Relaxed structures: Fm-3m KI(100) on I4/mmm KAgO(211)

6 cells of KI(100) on 2 of KAgO(211), with [01-3] along [01-1]; the film is strained by +4.5% and −1.5% in the plane and −0.1% along its normal. The learned potential PET-MAD placed the film on the substrate, for up to three pairs of terminations. DFT then relaxed up to 6 Å on each side of the interface, with the rest of the substrate held and the rest of the film rigid, and the same atoms of each slab alone.

The interface (48 Ag, 36 I, 84 K and 48 O atoms), relaxed in r2SCAN+rVV10:
216
Lattice="-4.4665 10.2363 0 -10.3739 -10.2363 0 0 0 56" pbc="T T F"
K -14.155 -0.681 7.114
K -6.735 -0.681 7.114
O -11.883 -1.069 8.039
O -4.463 -1.069 8.039
Ag -9.944 -1.526 8.453
Ag -2.524 -1.526 8.453
O -7.988 -2.012 8.907
O -5.034 8.225 8.907
K -13.014 -3 9.366
K -5.594 -3 9.366
Ag -11.919 0.383 9.474
Ag -4.499 0.383 9.474
K -9.828 -7.603 10.443
Ag -7.981 -0.598 10.405
K -6.875 2.633 10.443
Ag -5.027 9.638 10.405
K -8.734 -4.006 10.499
K -5.781 6.23 10.499
O -11.906 1.812 10.93
O -4.486 1.812 10.93
O -6.372 -4.576 11.293
O -3.419 5.661 11.293
Ag -9.97 1.354 11.403
Ag -2.549 1.354 11.403
Ag -11.892 -5.152 11.751
Ag -8.938 5.085 11.751
O -8.039 0.815 11.889
O -0.619 0.815 11.889
O -9.964 -5.669 12.229
O -7.01 4.567 12.229
K -7.478 -6.54 12.74
K -12.984 0.163 12.705
K -5.564 0.163 12.705
K -4.525 3.697 12.74
Ag -6.392 -3.195 12.785
Ag -3.439 7.041 12.785
Ag -9.962 -4.315 13.791
K -8.841 -1.003 13.761
K -1.42 -1.003 13.761
Ag -7.008 5.921 13.791
K -10.81 -7.706 13.893
K -7.856 2.531 13.893
O -13.793 -1.827 14.289
O -6.373 -1.827 14.289
O -12.809 1.931 14.668
O -5.388 1.931 14.668
Ag -11.887 -2.364 14.807
Ag -4.467 -2.364 14.807
Ag -10.902 1.368 15.156
Ag -3.482 1.367 15.156
O -9.981 -2.928 15.296
O -7.027 7.309 15.296
O -8.996 0.831 15.674
O -1.576 0.831 15.674
K -7.513 -3.527 16.07
K -4.559 6.709 16.07
Ag -8.361 -6.918 16.173
K -13.948 0.006 16.203
K -6.528 0.006 16.203
Ag -5.407 3.318 16.173
K -10.81 -4.717 17.159
Ag -8.977 2.207 17.189
Ag -1.557 2.207 17.189
K -7.856 5.52 17.159
K -9.825 -1.183 17.292
K -2.405 -1.183 17.292
O -8.342 -5.542 17.688
O -5.388 4.695 17.688
O -7.357 -1.783 18.066
O -4.404 8.453 18.066
Ag -6.436 -6.078 18.206
Ag -3.482 4.158 18.206
Ag -12.871 -2.347 18.555
Ag -5.451 -2.347 18.555
O -8.996 3.595 18.694
O -1.576 3.595 18.694
O -10.965 -2.883 19.073
O -3.545 -2.883 19.073
K -9.482 -7.241 19.469
K -6.528 2.995 19.469
K -8.497 -3.708 19.602
Ag -7.376 -0.396 19.571
K -5.544 6.529 19.602
Ag -4.422 9.841 19.571
Ag -10.946 -1.507 20.588
Ag -3.526 -1.507 20.588
K -9.825 1.806 20.558
K -2.405 1.806 20.558
K -11.794 -4.897 20.69
K -8.841 5.339 20.69
O -10.311 -9.256 21.086
O -7.357 0.981 21.086
O -9.326 -5.497 21.465
O -6.373 4.739 21.465
Ag -12.871 0.444 21.605
Ag -5.451 0.444 21.605
Ag -7.42 -6.061 21.953
Ag -4.467 4.176 21.953
O -10.965 -0.119 22.093
O -3.545 -0.119 22.093
O -9.981 3.639 22.472
O -2.56 3.639 22.472
K -8.497 -0.719 22.868
K -1.077 -0.719 22.868
K -10.456 -7.417 22.954
Ag -9.325 -4.107 22.984
K -7.5 2.812 22.993
Ag -6.442 6.093 23.022
K -11.863 -1.92 23.94
Ag -5.512 -5.28 24.037
K -3.402 1.646 24.043
Ag -2.575 5.002 23.996
K -4.449 -1.912 24.085
K -10.796 1.665 24.061
O -9.29 -2.71 24.503
O -6.477 7.438 24.601
O -0.913 0.95 24.784
O -8.285 1.08 24.901
Ag -4.54 6.946 25.034
Ag -7.412 -3.334 25.066
Ag -13.829 0.406 25.276
Ag -6.364 0.516 25.407
O -13.009 -3.82 25.465
O -5.546 -3.963 25.595
O -11.891 -0.062 25.773
O -4.439 0.017 25.88
Ag -11.273 -7.716 26.08
K -9.458 -0.79 26.232
K -10.638 -4.089 26.278
K -2.042 -0.806 26.345
Ag -8.287 2.429 26.449
K -7.622 5.743 26.359
Ag -12.011 1.344 27.241
Ag -4.402 1.428 27.353
O -11.203 -6.216 27.457
K -3.284 4.94 27.523
K -6.192 -5.412 27.718
Ag -9.326 -6.782 28.01
O -8.305 3.67 28.113
Ag -6.315 3.262 28.456
O -12.005 2.781 28.719
O -4.327 2.876 28.813
K -9.696 1.754 29.206
K -1.832 2.459 29.15
K -8.688 -7.358 31.106
I -11.595 -4.94 31.252
I -6.402 -4.611 31.307
I -6.797 0.324 31.293
K -4.258 2.857 31.347
K -8.201 3.544 31.348
I -5.979 5.949 31.3
K -4.111 -1.944 31.395
K -9.032 -2.479 31.547
K -13.767 -2.182 31.503
I -1.415 0.224 31.509
I -11.27 0.044 31.597
I -9.127 -7.28 34.796
K -11.585 -4.833 34.806
K -6.448 0.351 34.837
I -8.649 3.023 34.82
K -6.574 -4.733 34.863
I -8.978 -2.255 34.947
I -13.85 -2.168 34.948
I -4.031 -2.134 34.875
K -11.252 0.403 34.944
K -1.375 0.428 34.902
I -3.854 2.911 34.856
K -6.069 5.613 34.857
K -9.191 -7.291 38.369
I -11.545 -4.732 38.369
I -6.598 -4.732 38.369
K -8.951 -2.172 38.369
K -4.004 -2.172 38.369
I -11.305 0.387 38.369
I -6.358 0.387 38.369
I -1.411 0.387 38.369
K -8.711 2.946 38.369
K -3.764 2.946 38.369
I -6.118 5.505 38.369
K -3.524 8.064 38.369
I -9.191 -7.291 41.874
K -11.545 -4.732 41.874
K -6.598 -4.732 41.874
I -8.951 -2.172 41.874
I -4.004 -2.172 41.874
K -11.305 0.387 41.874
K -6.358 0.387 41.874
K -1.411 0.387 41.874
I -8.711 2.946 41.874
I -3.764 2.946 41.874
K -6.118 5.505 41.874
I -3.524 8.064 41.874
K -9.179 -7.281 45.383
I -11.55 -4.733 45.368
I -6.603 -4.733 45.368
K -13.886 -2.163 45.383
K -8.939 -2.163 45.383
K -3.992 -2.163 45.383
I -11.31 0.385 45.368
I -6.363 0.385 45.368
I -1.417 0.385 45.368
K -8.699 2.955 45.383
K -3.752 2.955 45.383
I -6.123 5.503 45.368
K -11.542 -4.729 48.849
K -6.595 -4.729 48.849
K -11.302 0.389 48.849
K -6.355 0.389 48.849
K -1.408 0.389 48.849
K -6.115 5.507 48.849
I -9.19 -7.289 48.886
I -8.95 -2.171 48.886
I -4.003 -2.171 48.886
I -8.71 2.947 48.886
I -3.763 2.947 48.886
I -3.523 8.065 48.886

The slab of I4/mmm KAgO(211) alone (48 Ag, 48 K and 48 O atoms), relaxed in r2SCAN+rVV10:
144
Lattice="-4.4665 10.2363 0 -10.3739 -10.2363 0 0 0 35.84" pbc="T T F"
K -14.155 -0.681 6.644
K -6.735 -0.681 6.644
O -11.883 -1.069 7.569
O -4.463 -1.069 7.569
Ag -9.944 -1.526 7.983
Ag -2.524 -1.526 7.983
O -7.988 -2.012 8.437
O -5.034 8.225 8.437
K -13.014 -3 8.896
K -5.594 -3 8.896
Ag -11.919 0.383 9.004
Ag -4.499 0.383 9.004
Ag -7.981 -0.598 9.935
Ag -5.027 9.638 9.935
K -9.828 -7.603 9.973
K -8.734 -4.006 10.029
K -6.875 2.633 9.973
K -5.781 6.23 10.029
O -11.906 1.812 10.46
O -4.486 1.812 10.46
O -6.372 -4.576 10.823
O -3.419 5.661 10.823
Ag -9.97 1.354 10.933
Ag -2.549 1.354 10.933
Ag -11.892 -5.152 11.281
Ag -8.938 5.085 11.281
O -8.039 0.815 11.419
O -0.619 0.815 11.419
O -9.964 -5.669 11.758
O -7.01 4.567 11.758
K -12.984 0.163 12.235
K -5.564 0.163 12.235
K -7.478 -6.54 12.27
Ag -6.392 -3.195 12.315
K -4.525 3.697 12.27
Ag -3.439 7.041 12.315
Ag -9.962 -4.315 13.321
K -8.841 -1.003 13.29
K -1.42 -1.003 13.29
Ag -7.008 5.921 13.321
K -10.81 -7.706 13.423
K -7.856 2.531 13.423
O -13.793 -1.827 13.819
O -6.373 -1.827 13.819
O -12.809 1.931 14.198
O -5.388 1.931 14.198
Ag -11.887 -2.364 14.337
Ag -4.467 -2.364 14.337
Ag -10.902 1.368 14.686
Ag -3.482 1.367 14.686
O -9.981 -2.928 14.826
O -7.027 7.309 14.826
O -8.996 0.831 15.204
O -1.576 0.831 15.204
K -7.513 -3.527 15.6
K -4.559 6.709 15.6
Ag -8.361 -6.918 15.703
K -13.948 0.006 15.733
K -6.528 0.006 15.733
Ag -5.407 3.318 15.703
K -10.81 -4.717 16.689
Ag -8.977 2.207 16.719
Ag -1.557 2.207 16.719
K -7.856 5.52 16.689
K -9.825 -1.183 16.822
K -2.405 -1.183 16.822
O -8.342 -5.542 17.218
O -5.388 4.695 17.218
O -7.357 -1.783 17.596
O -4.404 8.453 17.596
Ag -6.436 -6.078 17.736
Ag -3.482 4.158 17.736
Ag -12.871 -2.347 18.085
Ag -5.451 -2.347 18.085
O -8.996 3.595 18.224
O -1.576 3.595 18.224
O -10.965 -2.883 18.603
O -3.545 -2.883 18.603
K -9.482 -7.241 18.999
K -6.528 2.995 18.999
K -8.497 -3.708 19.132
Ag -7.376 -0.396 19.101
K -5.544 6.529 19.132
Ag -4.422 9.841 19.101
Ag -10.946 -1.507 20.118
Ag -3.526 -1.507 20.118
K -9.825 1.806 20.088
K -2.405 1.806 20.088
K -11.794 -4.897 20.22
K -8.841 5.339 20.22
O -10.311 -9.256 20.616
O -7.357 0.981 20.616
O -9.326 -5.497 20.995
O -6.373 4.739 20.995
Ag -12.871 0.444 21.135
Ag -5.451 0.444 21.135
Ag -7.42 -6.061 21.483
Ag -4.467 4.176 21.483
O -10.965 -0.119 21.623
O -3.545 -0.119 21.623
O -9.981 3.639 22.002
O -2.56 3.639 22.002
K -8.497 -0.719 22.398
K -1.077 -0.719 22.398
K -10.46 -7.435 22.537
Ag -9.357 -4.12 22.527
K -7.507 2.801 22.535
Ag -6.404 6.116 22.527
Ag -5.508 -5.22 23.5
Ag -2.555 5.017 23.499
K -11.839 -1.873 23.56
K -4.421 -1.872 23.56
K -10.795 1.657 23.588
K -3.37 1.655 23.587
O -9.354 -2.756 24.081
O -6.402 7.481 24.081
O -8.323 1.007 24.41
O -0.9 1.002 24.411
Ag -7.426 -3.276 24.54
Ag -4.473 6.962 24.54
Ag -13.808 0.478 24.901
Ag -6.39 0.483 24.898
O -12.946 -3.842 24.996
O -5.524 -3.843 24.997
O -11.87 0.021 25.371
O -4.453 0.024 25.368
K -10.574 -4.452 25.765
K -9.489 -0.814 25.849
K -2.074 -0.815 25.85
K -7.617 5.775 25.76
Ag -11.318 -7.826 25.905
Ag -8.367 2.412 25.907
Ag -4.463 1.45 26.831
Ag -11.88 1.452 26.83
K -6.281 -5.428 26.924
K -3.332 4.795 26.912
O -11.316 -6.418 27.407
O -8.363 3.817 27.411
Ag -9.366 -6.893 27.863
Ag -6.415 3.339 27.867
O -11.892 2.904 28.271
O -4.474 2.899 28.275
K -9.634 2.476 29.156
K -2.211 2.479 29.154

The strained slab of Fm-3m KI(100) alone (36 I and 36 K atoms), relaxed in r2SCAN+rVV10:
72
Lattice="-4.4665 10.2363 0 -10.3739 -10.2363 0 0 0 30.72" pbc="T T F"
I -11.551 -4.732 6.596
I -6.604 -4.732 6.596
I -11.311 0.386 6.596
I -6.364 0.386 6.596
I -1.417 0.386 6.596
I -6.124 5.504 6.596
K -9.196 -7.293 6.66
K -8.956 -2.175 6.66
K -4.009 -2.175 6.66
K -8.716 2.943 6.66
K -3.769 2.943 6.66
K -3.529 8.061 6.66
I -9.2 -7.296 10.123
K -11.552 -4.739 10.1
K -6.605 -4.739 10.1
I -8.96 -2.178 10.123
I -4.013 -2.178 10.123
K -11.312 0.379 10.1
K -6.365 0.379 10.1
K -1.418 0.379 10.1
I -8.72 2.94 10.123
I -3.773 2.94 10.123
K -6.125 5.497 10.1
I -3.533 8.058 10.123
K -9.202 -7.302 13.607
I -11.555 -4.743 13.607
I -6.608 -4.743 13.607
K -8.962 -2.184 13.607
K -4.015 -2.184 13.607
I -11.315 0.375 13.607
I -6.368 0.375 13.607
I -1.421 0.375 13.607
K -8.722 2.934 13.607
K -3.775 2.934 13.607
I -6.128 5.493 13.607
K -3.535 8.052 13.607
I -9.202 -7.302 17.111
K -11.555 -4.743 17.111
K -6.608 -4.743 17.111
I -8.962 -2.184 17.111
I -4.015 -2.184 17.111
K -11.315 0.375 17.111
K -6.368 0.375 17.111
K -1.421 0.375 17.111
I -8.722 2.934 17.111
I -3.775 2.934 17.111
K -6.128 5.493 17.111
I -3.535 8.052 17.111
K -9.19 -7.293 20.621
I -11.561 -4.745 20.606
I -6.614 -4.745 20.606
K -8.95 -2.174 20.621
K -4.003 -2.175 20.621
I -11.321 0.373 20.606
I -6.374 0.373 20.606
I -1.427 0.373 20.606
K -8.71 2.944 20.621
K -3.763 2.944 20.621
I -6.134 5.492 20.606
K -3.522 8.062 20.621
I -9.201 -7.301 24.124
K -11.552 -4.741 24.086
K -6.606 -4.741 24.086
I -8.96 -2.183 24.124
I -4.014 -2.183 24.124
K -11.312 0.378 24.086
K -6.365 0.378 24.086
K -1.419 0.378 24.086
I -8.72 2.935 24.124
I -3.773 2.935 24.124
K -6.125 5.496 24.086
I -3.533 8.053 24.124
